Relaxed structures: P63/mmc NiSb(10-10) on Fm-3m TaN(100)

4 cells of NiSb(10-10) on 8 of TaN(100), with [1-21-3] along [011]; the film is strained by +0.0% and −3.5% in the plane and +1.8% along its normal. The learned potential PET-MAD placed the film on the substrate, for up to three pairs of terminations. DFT then relaxed up to 6 Å on each side of the interface, with the rest of the substrate held and the rest of the film rigid, and the same atoms of each slab alone.

The interface (48 N, 32 Ni, 32 Sb and 48 Ta atoms), relaxed in r2SCAN+rVV10:
160
Lattice="-6.2063 0 0 -3.1032 -12.4126 0 0 0 40.32" pbc="T T F"
N -6.484 -9.41 6.904
N -3.381 -9.41 6.904
N -6.484 -6.307 6.904
N -3.381 -6.307 6.904
N -6.484 -3.204 6.904
N -3.381 -3.204 6.904
N -3.381 -0.101 6.904
N -0.277 -0.101 6.904
Ta -8.037 -10.965 7.265
Ta -4.934 -10.965 7.265
Ta -8.037 -7.862 7.265
Ta -4.934 -7.862 7.265
Ta -4.934 -4.759 7.265
Ta -1.831 -4.759 7.265
Ta -4.934 -1.655 7.265
Ta -1.831 -1.655 7.265
Ta -6.444 -9.388 9.191
Ta -3.341 -9.388 9.191
Ta -6.444 -6.285 9.191
Ta -3.341 -6.285 9.191
Ta -6.444 -3.182 9.191
Ta -3.341 -3.182 9.191
Ta -3.341 -0.079 9.191
Ta -0.238 -0.079 9.191
N -7.995 -10.936 9.442
N -4.892 -10.936 9.442
N -7.995 -7.833 9.442
N -4.892 -7.833 9.442
N -4.892 -4.73 9.442
N -1.789 -4.73 9.442
N -4.892 -1.627 9.442
N -1.789 -1.627 9.442
N -6.507 -9.402 11.445
N -3.404 -9.402 11.445
N -6.507 -6.299 11.445
N -3.404 -6.299 11.445
N -6.507 -3.196 11.445
N -3.404 -3.196 11.445
N -3.404 -0.093 11.445
N -0.301 -0.093 11.445
Ta -8.05 -10.951 11.656
Ta -4.947 -10.951 11.656
Ta -8.05 -7.848 11.656
Ta -4.947 -7.848 11.656
Ta -4.947 -4.744 11.656
Ta -1.844 -4.744 11.656
Ta -4.947 -1.641 11.656
Ta -1.844 -1.641 11.656
Ta -6.413 -12.368 13.653
Ta -6.36 -9.445 13.682
Ta -3.5 -9.337 13.658
Ta -6.628 -6.298 13.654
Ta -3.253 -6.239 13.678
Ta -3.354 -3.262 13.652
Ta -6.32 -3.075 13.658
Ta -0.142 -0.194 13.663
N -4.94 -7.699 13.847
N -4.786 -11.021 13.901
N -8.058 -10.874 13.86
N -8.018 -7.962 13.859
N -4.941 -4.809 13.869
N -1.716 -4.612 13.896
N -4.72 -1.598 13.879
N -1.825 -1.636 13.856
N -6.422 -12.347 15.927
N -6.318 -9.447 15.896
N -3.422 -9.261 15.916
N -6.65 -6.289 15.851
N -3.436 -3.296 15.865
N -0.159 -0.189 15.899
N -3.293 -6.325 15.959
N -6.397 -3.14 15.959
Ta -4.703 -10.963 16.129
Ta -8.049 -10.838 16.078
Ta -7.954 -7.962 16.103
Ta -5.013 -7.704 16.077
Ta -4.999 -4.903 16.103
Ta -1.823 -4.657 16.14
Ta -1.881 -1.662 16.077
Ta -4.701 -1.619 16.079
Ta -3.323 -9.463 18.139
Ta -3.317 -6.168 18.137
Ta -6.42 -3.235 18.101
Ta -3.221 -3.115 18.146
Ta -3.237 -0.128 18.086
Ta -0.23 -0.051 18.141
Ta -6.611 -9.424 18.151
N -4.85 -7.91 18.18
N -8.025 -7.735 18.228
Ta -6.328 -6.246 18.152
N -4.877 -1.638 18.229
N -7.954 -11.077 18.29
N -4.949 -10.896 18.308
N -4.807 -4.608 18.278
N -1.667 -1.633 18.306
N -1.722 -4.75 18.379
Sb -7.556 -9.37 20.88
Sb -5.314 -6.224 20.865
Sb -2.996 -3.098 20.961
Sb -0.571 -0.053 20.956
Ni -3.49 -10.094 21.964
Ni -7.413 -7.046 22.049
Ni -3.179 -5.482 21.965
Ni -0.836 -2.383 22.033
Ni -2.727 -0.778 22.019
Ni -7.776 -11.66 22.078
Ni -5.462 -8.533 22.052
Ni -5.103 -3.923 22.052
Sb -7.247 -4.714 23.047
Sb -5.626 -10.864 23.052
Sb -3.335 -7.787 23.08
Sb -4.885 -1.585 23.053
Sb -8.767 -10.874 24.268
Sb -6.438 -7.786 24.283
Sb -4.112 -4.697 24.261
Sb -1.784 -1.578 24.275
Ni -4.686 -11.658 25.385
Ni -6.628 -10.113 25.392
Ni -2.363 -8.559 25.396
Ni -4.307 -7.012 25.395
Ni -6.248 -5.459 25.392
Ni -1.985 -3.914 25.38
Ni -3.916 -2.356 25.391
Ni -5.858 -0.805 25.394
Sb -4.499 -9.337 26.547
Sb -2.172 -6.234 26.547
Sb -6.051 -3.131 26.547
Sb -3.723 -0.028 26.547
Sb -7.603 -9.339 27.662
Sb -5.275 -6.235 27.662
Sb -2.948 -3.132 27.662
Sb -0.62 -0.029 27.662
Ni -7.8 -11.661 28.818
Ni -3.526 -10.119 28.818
Ni -5.472 -8.558 28.818
Ni -7.405 -7.016 28.818
Ni -3.145 -5.455 28.818
Ni -5.077 -3.913 28.818
Ni -0.818 -2.352 28.818
Ni -2.75 -0.809 28.818
Sb -5.661 -10.889 29.936
Sb -3.333 -7.786 29.936
Sb -7.212 -4.683 29.936
Sb -4.885 -1.579 29.936
Sb -8.767 -10.89 31.172
Sb -6.439 -7.786 31.172
Sb -4.112 -4.683 31.172
Sb -1.784 -1.58 31.172
Ni -4.719 -11.666 32.155
Ni -6.607 -10.116 32.154
Ni -2.392 -8.563 32.155
Ni -4.279 -7.013 32.154
Ni -6.271 -5.46 32.155
Ni -1.952 -3.909 32.154
Ni -3.944 -2.357 32.155
Ni -5.831 -0.806 32.154
Sb -4.499 -9.338 33.357
Sb -2.172 -6.235 33.357
Sb -6.051 -3.132 33.357
Sb -3.724 -0.029 33.357

The strained slab of P63/mmc NiSb(10-10) alone (32 Ni and 32 Sb atoms), relaxed in r2SCAN+rVV10:
64
Lattice="-6.2063 0 0 -3.1032 -12.4126 0 0 0 25.6" pbc="T T F"
Sb -7.59 -9.342 6.557
Sb -5.263 -6.239 6.557
Sb -2.935 -3.136 6.556
Sb -0.608 -0.032 6.556
Ni -7.811 -11.663 7.741
Ni -3.491 -10.125 7.741
Ni -5.483 -8.56 7.741
Ni -7.37 -7.021 7.74
Ni -3.156 -5.457 7.741
Ni -5.042 -3.918 7.74
Ni -0.829 -2.353 7.741
Ni -2.715 -0.815 7.741
Sb -5.651 -10.894 8.714
Sb -3.323 -7.79 8.714
Sb -7.202 -4.687 8.714
Sb -4.875 -1.584 8.714
Sb -8.754 -10.893 9.968
Sb -6.426 -7.79 9.968
Sb -4.099 -4.686 9.968
Sb -1.772 -1.583 9.968
Ni -4.684 -11.667 11.083
Ni -6.617 -10.118 11.083
Ni -2.357 -8.564 11.083
Ni -4.289 -7.015 11.083
Ni -6.236 -5.461 11.083
Ni -1.962 -3.912 11.083
Ni -3.908 -2.358 11.083
Ni -5.841 -0.809 11.083
Sb -4.487 -9.341 12.24
Sb -2.159 -6.237 12.24
Sb -6.038 -3.134 12.24
Sb -3.711 -0.031 12.24
Sb -7.59 -9.342 13.355
Sb -5.263 -6.239 13.355
Sb -2.935 -3.136 13.355
Sb -0.608 -0.033 13.355
Ni -7.787 -11.665 14.511
Ni -3.513 -10.122 14.511
Ni -5.46 -8.561 14.511
Ni -7.392 -7.019 14.511
Ni -3.132 -5.458 14.511
Ni -5.065 -3.916 14.511
Ni -0.805 -2.355 14.511
Ni -2.737 -0.813 14.511
Sb -5.648 -10.892 15.629
Sb -3.321 -7.789 15.629
Sb -7.2 -4.686 15.629
Sb -4.872 -1.583 15.629
Sb -8.754 -10.893 16.866
Sb -6.427 -7.79 16.866
Sb -4.099 -4.686 16.866
Sb -1.772 -1.583 16.866
Ni -4.707 -11.67 17.848
Ni -6.594 -10.119 17.847
Ni -2.38 -8.567 17.848
Ni -4.267 -7.016 17.847
Ni -6.258 -5.463 17.848
Ni -1.939 -3.913 17.847
Ni -3.931 -2.36 17.848
Ni -5.818 -0.81 17.847
Sb -4.487 -9.341 19.05
Sb -2.159 -6.238 19.05
Sb -6.038 -3.135 19.05
Sb -3.711 -0.032 19.05
